Relaxed structures from a DFT study of these cases:
- (cyclopentadienyl)tris(dimethylamido)hafnium adsorbed on a full inhibitor layer of C6H6 (bound by C6H6 → C6H5* + ½ H2; 2.7 per nm²) on bare W(110)
- the reaction HfCp(NMe2)3 → C11H22HfN3* + H* (by C-H scission; HfCp(NMe2)3 = (cyclopentadienyl)tris(dimethylamido)hafnium) at a full inhibitor layer of C6H6 (bound by C6H6 → C6H5* + ½ H2; 2.7 per nm²) on bare W(110)
- the reaction HfCp(NMe2)3 → Hf(C5H5)(NMe2)2* + NMe2* (HfCp(NMe2)3 = (cyclopentadienyl)tris(dimethylamido)hafnium) at a full inhibitor layer of C6H6 (bound by C6H6 → C6H5* + ½ H2; 2.7 per nm²) on bare W(110)
- (cyclopentadienyl)tris(dimethylamido)hafnium adsorbed on a full inhibitor layer of C6H6 (bound by C6H6 → C6H5* + ½ H2; 2.7 per nm²), less one molecule per cell, on bare W(110)
- the reaction HfCp(NMe2)3 → C11H22HfN3* + H* (by C-H scission; HfCp(NMe2)3 = (cyclopentadienyl)tris(dimethylamido)hafnium) at a full inhibitor layer of C6H6 (bound by C6H6 → C6H5* + ½ H2; 2.7 per nm²), less one molecule per cell, on bare W(110)

They can include metastable forms and reference structures, such as a clean host or a free molecule. Learned potentials proposed many of the starting structures, and made any amorphous part.

A slab (C29H38HfN3W84), relaxed in r2SCAN+rVV10 with the first 42 atoms held:
155
Lattice="12.9382 0 0 -5.9863 11.47 0 0 0 27.5" pbc="T T F"
W 3.862 0.273 6
W 11.586 0.819 6
W 6.373 1.365 6
W 1.159 1.912 6
W 8.883 2.458 6
W 3.669 3.004 6
W -1.545 3.55 6
W 6.179 4.096 6
W 0.965 4.643 6
W 8.69 5.189 6
W 3.476 5.735 6
W -1.738 6.281 6
W 5.986 6.827 6
W 0.772 7.374 6
W 8.497 7.92 6
W 3.283 8.466 6
W -1.931 9.012 6
W 5.793 9.558 6
W 0.579 10.104 6
W -4.635 10.651 6
W 3.09 11.197 6
W 0 0 8.235
W 7.724 0.546 8.235
W 2.51 1.092 8.235
W 10.235 1.639 8.235
W 5.021 2.185 8.235
W -0.193 2.731 8.235
W 7.531 3.277 8.235
W 2.317 3.823 8.235
W 10.042 4.37 8.235
W 4.828 4.916 8.235
W -0.386 5.462 8.235
W 7.338 6.008 8.235
W 2.124 6.554 8.235
W -3.09 7.101 8.235
W 4.635 7.647 8.235
W -0.579 8.193 8.235
W 7.145 8.739 8.235
W 1.931 9.285 8.235
W -3.283 9.832 8.235
W 4.441 10.378 8.235
W -0.772 10.924 8.235
W 6.387 1.335 10.446
W 8.672 5.192 10.443
W 8.511 7.915 10.447
W 3.865 0.288 10.454
W 11.607 0.81 10.464
W 1.186 1.918 10.459
W 8.882 2.469 10.479
W 3.685 3.018 10.481
W -1.555 3.528 10.473
W 6.171 4.07 10.453
W 0.949 4.645 10.465
W 3.44 5.723 10.495
W -1.741 6.278 10.491
W 5.98 6.827 10.486
W 0.774 7.381 10.486
W 3.293 8.453 10.462
W -1.929 9.033 10.475
W 5.801 9.555 10.486
W 0.597 10.101 10.48
W -4.633 10.638 10.492
W 3.096 11.184 10.502
W 2.485 1.084 12.598
W 7.504 3.276 12.612
W -0.449 5.494 12.605
W 7.299 6.043 12.576
W -3.147 7.135 12.626
W 4.611 7.61 12.618
W -3.255 9.849 12.626
W 0.006 0.018 12.68
W 7.745 0.609 12.729
W 10.204 1.595 12.7
W 5.063 2.175 12.663
W -0.199 2.704 12.654
W 9.959 4.453 12.741
W 4.842 4.936 12.729
W 2.099 6.551 12.65
W 7.11 8.762 12.75
W 1.937 9.267 12.711
W 4.475 10.335 12.653
W -0.772 10.926 12.681
W 2.226 3.826 12.787
W -0.613 8.164 12.779
H -4.071 8.531 13.741
C 11.415 2.872 14.298
C 4.328 3.231 14.331
C 1.014 10.934 14.351
C 6.488 9.889 14.542
C -1.771 4.277 14.632
C 2.962 2.795 14.666
C 8.786 3.666 14.652
C 2.43 5.172 14.728
C 10.469 1.898 14.834
C 9.095 2.227 14.842
C -0.391 11.003 14.811
C 4.798 4.502 14.894
C 9.829 4.649 14.949
H -0.936 4.934 14.938
C 3.856 5.564 14.903
C -1.1 9.76 14.896
C 1.76 9.771 14.857
H 2.786 1.745 14.957
C 2.016 3.801 15.017
H 7.789 3.982 14.976
H 1.69 5.909 15.041
H 7.647 6.443 15.006
C -0.385 8.499 14.998
H -4.847 11.398 15.028
C 1.055 8.561 15.056
H 4.597 8.83 15.17
C 7.091 11.033 15.227
H 5.209 0.429 15.282
H 10.803 0.971 15.254
C 5.256 9.683 15.292
H -2.13 9.76 15.251
H 2.739 9.908 15.294
H 8.382 1.603 15.371
H 5.755 4.584 15.389
H 9.589 5.586 15.411
H 4.069 6.488 15.439
H 1.057 3.575 15.468
H -0.87 7.68 15.517
H 1.576 7.731 15.518
H -2.964 7.504 15.652
C 7.398 6.596 16.086
H 6.319 6.783 16.123
C 12.239 0.021 16.285
C 5.134 10.641 16.338
H -3.388 11.095 16.467
H 7.594 5.649 16.613
C -3.38 7.535 16.676
N 8.126 7.692 16.657
H 12.424 0.882 16.911
H 4.303 10.719 17.026
H -3.073 6.614 17.194
H -2.919 8.379 17.193
Hf 7.115 9.367 17.179
C -3.396 11.242 17.549
H 2.451 0.848 17.742
H -2.394 10.973 17.914
N -4.419 10.438 18.189
H 6.397 6.66 18.603
N 5.954 8.709 18.708
H 4.704 7.021 18.996
C 5.746 7.344 19.146
H 5.351 10.668 19.202
H 4.061 9.455 19.323
C 5.138 9.63 19.473
C -4.353 10.596 19.629
H 1.479 0.175 19.927
H -3.367 10.296 20.013
H -5.107 9.982 20.12
H 5.965 7.237 20.219
H 5.337 9.53 20.55

A slab (C29H38HfN3W84), relaxed in r2SCAN+rVV10 with the first 42 atoms held:
155
Lattice="12.9382 0 0 -5.9863 11.47 0 0 0 27.5" pbc="T T F"
W 3.862 0.273 6
W 11.586 0.819 6
W 6.373 1.365 6
W 1.159 1.912 6
W 8.883 2.458 6
W 3.669 3.004 6
W -1.545 3.55 6
W 6.179 4.096 6
W 0.965 4.643 6
W 8.69 5.189 6
W 3.476 5.735 6
W -1.738 6.281 6
W 5.986 6.827 6
W 0.772 7.374 6
W 8.497 7.92 6
W 3.283 8.466 6
W -1.931 9.012 6
W 5.793 9.558 6
W 0.579 10.104 6
W -4.635 10.651 6
W 3.09 11.197 6
W 0 0 8.235
W 7.724 0.546 8.235
W 2.51 1.092 8.235
W 10.235 1.639 8.235
W 5.021 2.185 8.235
W -0.193 2.731 8.235
W 7.531 3.277 8.235
W 2.317 3.823 8.235
W 10.042 4.37 8.235
W 4.828 4.916 8.235
W -0.386 5.462 8.235
W 7.338 6.008 8.235
W 2.124 6.554 8.235
W -3.09 7.101 8.235
W 4.635 7.647 8.235
W -0.579 8.193 8.235
W 7.145 8.739 8.235
W 1.931 9.285 8.235
W -3.283 9.832 8.235
W 4.441 10.378 8.235
W -0.772 10.924 8.235
W 6.388 1.335 10.444
W 8.671 5.193 10.442
W 8.509 7.914 10.448
W 3.864 0.288 10.452
W 11.607 0.806 10.466
W 1.189 1.916 10.455
W 8.884 2.468 10.48
W 3.686 3.018 10.48
W -1.552 3.528 10.469
W 6.173 4.07 10.455
W 0.951 4.647 10.465
W 3.441 5.724 10.495
W -1.74 6.279 10.49
W 5.98 6.826 10.488
W 0.775 7.382 10.486
W 3.293 8.456 10.465
W -1.93 9.033 10.476
W 5.799 9.554 10.486
W 0.598 10.1 10.479
W -4.634 10.636 10.493
W 3.095 11.185 10.502
W 2.479 1.086 12.597
W -0.187 2.704 12.645
W 7.505 3.273 12.612
W -0.448 5.5 12.605
W 7.3 6.038 12.584
W -3.148 7.137 12.626
W 4.609 7.6 12.622
W -3.26 9.849 12.63
W 0.016 0.017 12.68
W 7.746 0.61 12.729
W 10.211 1.594 12.702
W 5.061 2.171 12.659
W 9.964 4.452 12.728
W 4.843 4.93 12.731
W 2.099 6.556 12.65
W 7.098 8.752 12.748
W 1.928 9.272 12.717
W 4.478 10.339 12.665
W -0.779 10.932 12.672
W 2.231 3.831 12.786
W -0.615 8.164 12.783
H -4.088 8.536 13.74
C -1.493 2.893 14.287
C 4.311 3.213 14.327
C 0.985 10.95 14.347
C 6.423 9.896 14.513
C 8.82 3.669 14.645
C -1.743 4.298 14.603
C 2.942 2.797 14.67
C 2.456 5.181 14.727
C 10.512 1.922 14.833
C -0.414 11.045 14.809
C 9.138 2.237 14.855
C 4.805 4.471 14.896
C 9.857 4.663 14.93
H -0.91 4.966 14.899
C 3.887 5.551 14.913
H 7.682 6.243 14.929
C -1.151 9.821 14.897
C 1.71 9.771 14.851
H 2.748 1.749 14.958
C 2.014 3.82 15.019
H 7.819 3.976 14.964
H 1.729 5.937 15.029
C -0.46 8.543 15.001
H 4.406 9.02 15.041
C 0.978 8.577 15.056
H -4.776 11.189 15.147
H 10.862 1.001 15.241
C 5.118 9.827 15.19
H 5.194 0.487 15.256
H -2.181 9.848 15.257
H 2.669 9.907 15.329
C 7.111 10.956 15.267
H 8.431 1.611 15.39
H 5.768 4.524 15.38
H 9.626 5.602 15.39
H 4.12 6.472 15.447
H 1.05 3.612 15.466
H -0.96 7.735 15.522
H 1.481 7.737 15.524
H -3.023 7.555 15.595
C 7.438 6.369 16.02
H 6.35 6.44 16.083
C 5.061 10.763 16.266
C 6.276 11.457 16.306
H 7.758 5.45 16.535
C -3.46 7.544 16.612
N 8.042 7.541 16.571
Hf 6.784 9.103 16.924
H 4.227 10.925 16.933
H 12.511 0.779 16.996
H -3.057 6.664 17.137
H -3.107 8.44 17.127
H 3.49 8.943 17.215
H 1.822 0.217 17.25
H 3.355 7.233 17.64
N 5.29 8.042 17.873
C 3.847 8.183 17.907
C -4.092 11.192 18.219
N -4.919 10.007 18.28
H 5.135 5.999 18.395
H -3.033 10.942 18.38
H 6.728 6.715 18.675
C 5.657 6.913 18.719
H 3.487 8.449 18.912
H 1.619 0.453 18.995
H 7.585 8.453 19.642
C -4.727 9.342 19.556
H -3.68 9.028 19.691
H 5.381 7.087 19.77
H -4.98 10.004 20.397
